Relaxed structures: R-3m NaInSe2(11-20) on R-3m RbErS2(10-14)

3 cells of NaInSe2(11-20) on 4 of RbErS2(10-14), with [2-201] along [1-210]; the film is strained by +4.4% and −4.4% in the plane and +0.1% along its normal. The learned potential PET-MAD placed the film on the substrate, for up to three pairs of terminations. DFT then relaxed up to 6 Å on each side of the interface, with the rest of the substrate held and the rest of the film rigid, and the same atoms of each slab alone.

The interface (28 Er, 36 In, 36 Na, 28 Rb, 56 S and 72 Se atoms), relaxed in r2SCAN+rVV10:
256
Lattice="-7.9986 0 0 -3.9993 -17.8001 0 0 0 57.6" pbc="T T F"
S -9.996 -17.178 7.112
S -5.997 -17.178 7.112
Rb -7.993 -10.934 7.064
Rb -3.993 -10.934 7.064
S -5.997 -8.278 7.112
S -1.998 -8.278 7.112
Rb -7.993 -2.034 7.064
Rb -3.993 -2.034 7.064
S -9.997 -13.534 7.543
S -5.998 -13.534 7.543
S -5.998 -4.633 7.543
S -1.999 -4.633 7.543
Er -7.999 -15.446 7.556
Er -3.999 -15.446 7.556
Er -7.999 -6.546 7.556
Er -3.999 -6.546 7.556
S -7.998 -15.355 10.201
S -3.999 -15.355 10.201
S -7.998 -6.455 10.201
S -3.999 -6.455 10.201
Er -9.999 -13.438 10.306
Er -6 -13.438 10.306
Rb -9.996 -9.068 10.295
Rb -5.997 -9.068 10.295
Er -6 -4.538 10.306
Er -2 -4.538 10.306
Rb -5.997 -0.168 10.295
Rb -1.997 -0.168 10.295
S -7.999 -11.599 10.517
S -3.999 -11.599 10.517
S -7.999 -2.699 10.517
S -3.999 -2.699 10.517
S -9.998 -13.486 13.093
S -5.999 -13.486 13.093
S -5.999 -4.586 13.093
S -2 -4.586 13.093
Rb -7.999 -16.088 13.322
Rb -3.999 -16.088 13.322
Er -7.999 -11.638 13.322
Er -3.999 -11.638 13.322
Rb -7.999 -7.188 13.322
Rb -3.999 -7.188 13.322
Er -7.999 -2.738 13.322
Er -3.999 -2.738 13.322
S -9.998 -9.791 13.551
S -5.999 -9.791 13.551
S -5.999 -0.891 13.551
S -2 -0.891 13.551
S -7.999 -11.689 16.054
S -3.999 -11.689 16.054
S -7.999 -2.789 16.054
S -3.999 -2.789 16.054
Rb -9.998 -14.291 16.283
Rb -5.999 -14.291 16.283
Er -9.998 -9.841 16.283
Er -5.999 -9.841 16.283
Rb -5.999 -5.391 16.283
Rb -2 -5.391 16.283
Er -5.999 -0.941 16.283
Er -2 -0.941 16.283
S -7.999 -16.894 16.512
S -3.999 -16.894 16.512
S -7.999 -7.994 16.512
S -3.999 -7.994 16.512
S -9.998 -9.892 19.015
S -5.999 -9.892 19.015
S -5.999 -0.992 19.015
S -2 -0.992 19.015
Er -7.999 -16.944 19.244
Er -3.999 -16.944 19.244
Rb -7.999 -12.494 19.244
Rb -3.999 -12.494 19.244
Er -7.999 -8.044 19.244
Er -3.999 -8.044 19.244
Rb -7.999 -3.594 19.244
Rb -3.999 -3.594 19.244
S -9.998 -15.097 19.473
S -5.999 -15.097 19.473
S -5.999 -6.196 19.473
S -2 -6.196 19.473
S -7.99 -16.97 21.967
S -3.977 -16.973 21.958
S -7.996 -8.08 22.029
S -4.006 -8.086 22.04
Er -9.963 -15.167 22.154
Er -5.997 -15.178 22.171
Rb -5.957 -1.728 22.209
Rb -2.026 -1.722 22.182
Rb -9.974 -10.646 22.336
Rb -6.015 -10.633 22.342
Er -6.002 -6.246 22.251
Er -2.005 -6.244 22.256
S -3.991 -13.247 22.385
S -7.99 -4.358 22.367
S -4.005 -4.405 22.372
S -7.962 -13.272 22.471
S -5.925 -15.253 24.824
S -9.982 -15.23 24.813
Er -3.947 -13.46 24.961
S -1.958 -6.116 24.976
Er -7.996 -4.182 24.98
Er -7.98 -13.512 25.139
S -6.073 -6.127 25.057
Er -3.982 -4.249 25.058
Rb -11.944 -17.689 25.309
S -5.955 -2.472 25.311
S -1.996 -2.403 25.265
Rb -4.192 -8.813 25.484
S -9.976 -11.741 25.592
Rb -8.208 -8.817 25.606
Rb -8.047 -17.553 25.843
S -5.953 -11.785 25.833
Se -3.808 -4.405 27.886
Na -6.278 -6.075 28.016
Na -2.151 -2.15 27.962
Se -7.16 -14.606 28.061
Se -10.659 -15.947 28.243
Na -10.546 -11.867 28.246
Se -7.459 -3.124 28.332
In -6.597 -11.993 28.41
Se -2.687 -8.987 28.42
Se -6.572 -9.312 28.506
In -2.767 -6.482 28.832
In -6.799 -0.607 28.968
Na -4.893 -15.293 30.02
In -8.789 -15.041 30.172
Se -4.695 -12.182 30.278
Se -8.66 -12.251 30.406
In -4.674 -9.348 30.368
Na -8.655 -9.242 30.426
Se -8.696 -6.169 30.396
Na -4.877 -3.555 30.363
Se -4.704 -0.63 30.457
Se -0.833 -0.573 30.604
Se -4.726 -6.573 30.657
In -8.609 -3.429 30.685
Se -10.566 -15.418 32.307
Se -6.867 -15.107 32.272
Na -10.716 -12.31 32.43
In -6.721 -12.317 32.386
Se -6.57 -9.535 32.449
Se -2.804 -9.254 32.432
Se -2.636 -3.583 32.391
In -6.684 -0.388 32.424
Na -6.763 -6.48 32.543
In -2.716 -6.444 32.468
Se -6.769 -3.317 32.532
Na -2.777 -0.338 32.546
In -8.716 -15.296 34.421
Na -4.715 -15.294 34.421
Se -8.588 -12.415 34.421
Se -4.842 -12.24 34.421
Na -8.714 -9.361 34.421
In -4.716 -9.363 34.421
Se -4.589 -6.482 34.421
Se -8.841 -6.307 34.421
In -8.716 -3.429 34.421
Na -4.715 -3.427 34.421
Se -0.59 -0.548 34.421
Se -4.842 -0.373 34.421
Se -10.588 -15.382 36.412
Se -6.841 -15.207 36.413
Na -10.714 -12.327 36.413
In -6.716 -12.329 36.413
Se -6.589 -9.448 36.412
Se -2.842 -9.273 36.413
Na -6.714 -6.394 36.413
In -2.716 -6.396 36.413
Se -2.59 -3.515 36.412
Se -6.841 -3.34 36.413
In -6.716 -0.463 36.413
Na -2.715 -0.46 36.413
In -8.716 -15.296 38.404
Na -4.715 -15.294 38.404
Se -8.588 -12.415 38.404
Se -4.842 -12.24 38.404
Na -8.714 -9.361 38.404
In -4.716 -9.363 38.404
Se -4.589 -6.482 38.404
Se -8.841 -6.307 38.404
In -8.716 -3.429 38.404
Na -4.715 -3.427 38.404
Se -0.59 -0.548 38.404
Se -4.842 -0.373 38.404
Se -10.588 -15.382 40.395
Se -6.841 -15.207 40.396
Na -10.714 -12.327 40.396
In -6.716 -12.329 40.396
Se -6.589 -9.448 40.395
Se -2.842 -9.273 40.396
Na -6.714 -6.394 40.396
In -2.716 -6.396 40.396
Se -2.59 -3.515 40.395
Se -6.841 -3.34 40.396
In -6.716 -0.463 40.396
Na -2.715 -0.46 40.396
In -8.716 -15.296 42.387
Na -4.715 -15.294 42.387
Se -8.588 -12.415 42.387
Se -4.842 -12.24 42.387
Na -8.714 -9.361 42.387
In -4.716 -9.363 42.387
Se -4.589 -6.482 42.387
Se -8.841 -6.307 42.387
In -8.716 -3.429 42.387
Na -4.715 -3.427 42.387
Se -0.59 -0.548 42.387
Se -4.842 -0.373 42.387
Se -10.588 -15.382 44.378
Se -6.841 -15.207 44.379
Na -10.714 -12.327 44.379
In -6.716 -12.329 44.379
Se -6.589 -9.448 44.378
Se -2.842 -9.273 44.379
Na -6.714 -6.394 44.379
In -2.716 -6.396 44.379
Se -2.59 -3.515 44.378
Se -6.841 -3.34 44.379
In -6.716 -0.463 44.379
Na -2.715 -0.46 44.379
Na -4.718 -15.295 46.234
Na -8.717 -9.361 46.234
Na -4.718 -3.428 46.234
In -8.717 -15.296 46.326
In -4.718 -9.362 46.326
In -8.717 -3.429 46.326
Se -8.581 -12.52 46.421
Se -4.85 -12.139 46.417
Se -4.582 -6.586 46.421
Se -8.849 -6.206 46.417
Se -0.583 -0.653 46.421
Se -4.85 -0.273 46.417
Se -10.797 -15.413 48.287
Se -6.641 -15.184 48.289
Se -6.798 -9.48 48.287
Se -2.641 -9.25 48.289
Se -2.798 -3.546 48.287
Se -6.641 -3.317 48.289
Na -10.716 -12.334 48.537
Na -6.717 -6.401 48.537
Na -2.718 -0.468 48.537
In -6.716 -12.332 48.57
In -2.717 -6.399 48.57
In -6.717 -0.466 48.57
In -8.722 -15.296 49.891
In -4.723 -9.363 49.891
In -8.722 -3.429 49.891
Na -4.721 -15.312 50.394
Na -8.72 -9.379 50.394
Na -4.721 -3.446 50.394
Se -8.584 -12.792 50.523
Se -4.849 -11.871 50.516
Se -4.584 -6.859 50.523
Se -8.848 -5.938 50.516
Se -0.585 -0.925 50.523
Se -4.849 -0.005 50.516

The strained slab of R-3m NaInSe2(11-20) alone (36 In, 36 Na and 72 Se atoms), relaxed in r2SCAN+rVV10:
144
Lattice="-7.9986 0 0 -3.9993 -17.8001 0 0 0 36" pbc="T T F"
Se -3.624 -4.34 6.54
Na -6.282 -5.54 7.035
Se -7.535 -2.817 7.116
Na -2.397 -1.78 7.135
Se -10.593 -15.719 7.217
Se -6.846 -14.79 7.169
Se -6.548 -9.85 7.194
Na -2.691 -11.919 7.324
Se -2.808 -8.989 7.3
In -2.818 -6.431 7.679
In -6.699 -12.323 7.81
In -6.807 -0.379 7.852
In -8.68 -15.256 9.102
Na -4.736 -15.258 9.147
In -4.734 -9.392 9.179
Na -8.629 -9.306 9.171
Se -8.665 -6.1 9.186
Na -4.732 -3.499 9.18
Se -4.654 -0.512 9.318
Se -8.777 -12.425 9.449
Se -4.636 -12.237 9.476
Se -4.767 -6.553 9.497
In -8.542 -3.371 9.526
Se -0.785 -0.503 9.583
Se -10.538 -15.456 11.289
Se -6.836 -15.131 11.301
Se -6.574 -9.527 11.324
Se -2.8 -9.204 11.323
Se -2.583 -3.594 11.271
In -6.708 -12.332 11.38
Na -6.776 -6.474 11.427
In -2.725 -6.454 11.359
Se -6.72 -3.283 11.398
In -6.667 -0.381 11.377
Na -10.692 -12.33 11.495
Na -2.77 -0.337 11.482
In -8.697 -15.29 13.35
Na -4.696 -15.288 13.351
Se -8.569 -12.41 13.35
Se -4.823 -12.235 13.351
Na -8.695 -9.355 13.351
In -4.697 -9.357 13.35
Se -4.57 -6.476 13.35
Se -8.822 -6.301 13.351
In -8.697 -3.424 13.35
Na -4.696 -3.422 13.351
Se -0.571 -0.543 13.35
Se -4.823 -0.368 13.351
Se -10.569 -15.376 15.342
Se -6.822 -15.201 15.342
Na -10.695 -12.322 15.342
In -6.697 -12.324 15.342
Se -6.57 -9.443 15.342
Se -2.823 -9.268 15.342
Na -6.695 -6.388 15.342
In -2.697 -6.391 15.342
Se -2.571 -3.51 15.342
Se -6.822 -3.335 15.342
In -6.697 -0.457 15.342
Na -2.696 -0.455 15.342
In -8.697 -15.29 17.333
Na -4.696 -15.288 17.334
Se -8.569 -12.41 17.333
Se -4.823 -12.235 17.334
Na -8.695 -9.355 17.334
In -4.697 -9.357 17.333
Se -4.57 -6.476 17.333
Se -8.822 -6.301 17.334
In -8.697 -3.424 17.333
Na -4.696 -3.422 17.334
Se -0.571 -0.543 17.333
Se -4.823 -0.368 17.334
Se -10.569 -15.376 19.325
Se -6.822 -15.201 19.325
Na -10.695 -12.322 19.325
In -6.697 -12.324 19.325
Se -6.57 -9.443 19.325
Se -2.823 -9.268 19.325
Na -6.695 -6.388 19.325
In -2.697 -6.391 19.325
Se -2.571 -3.51 19.325
Se -6.822 -3.335 19.325
In -6.697 -0.457 19.325
Na -2.696 -0.455 19.325
In -8.697 -15.29 21.316
Na -4.696 -15.288 21.316
Se -8.569 -12.41 21.316
Se -4.823 -12.235 21.317
Na -8.695 -9.355 21.316
In -4.697 -9.357 21.316
Se -4.57 -6.476 21.316
Se -8.822 -6.301 21.317
In -8.697 -3.424 21.316
Na -4.696 -3.422 21.316
Se -0.571 -0.543 21.316
Se -4.823 -0.368 21.317
Se -10.569 -15.376 23.307
Se -6.822 -15.201 23.308
Na -10.695 -12.322 23.308
In -6.697 -12.324 23.308
Se -6.57 -9.443 23.307
Se -2.823 -9.268 23.308
Na -6.695 -6.388 23.308
In -2.697 -6.391 23.308
Se -2.571 -3.51 23.307
Se -6.822 -3.335 23.308
In -6.697 -0.457 23.308
Na -2.696 -0.455 23.308
Na -4.699 -15.289 25.163
Na -8.698 -9.356 25.163
Na -4.699 -3.422 25.163
In -8.698 -15.29 25.255
Se -4.831 -12.134 25.347
In -4.699 -9.357 25.255
Se -8.83 -6.2 25.347
In -8.698 -3.423 25.255
Se -4.831 -0.267 25.347
Se -8.562 -12.514 25.35
Se -4.563 -6.581 25.35
Se -0.564 -0.647 25.35
Se -10.778 -15.408 27.216
Se -6.622 -15.178 27.218
Se -6.779 -9.474 27.216
Se -2.622 -9.245 27.218
Se -2.779 -3.541 27.216
Se -6.622 -3.312 27.218
Na -10.697 -12.329 27.466
In -6.697 -12.327 27.5
Na -6.698 -6.396 27.466
In -2.698 -6.394 27.5
In -6.697 -0.46 27.5
Na -2.699 -0.462 27.466
In -8.703 -15.29 28.82
In -4.704 -9.357 28.82
In -8.703 -3.424 28.82
Na -4.702 -15.307 29.323
Na -8.701 -9.373 29.323
Na -4.702 -3.44 29.323
Se -4.83 -11.866 29.446
Se -8.829 -5.932 29.446
Se -4.83 0.001 29.446
Se -8.565 -12.787 29.453
Se -4.565 -6.853 29.453
Se -0.566 -0.92 29.453
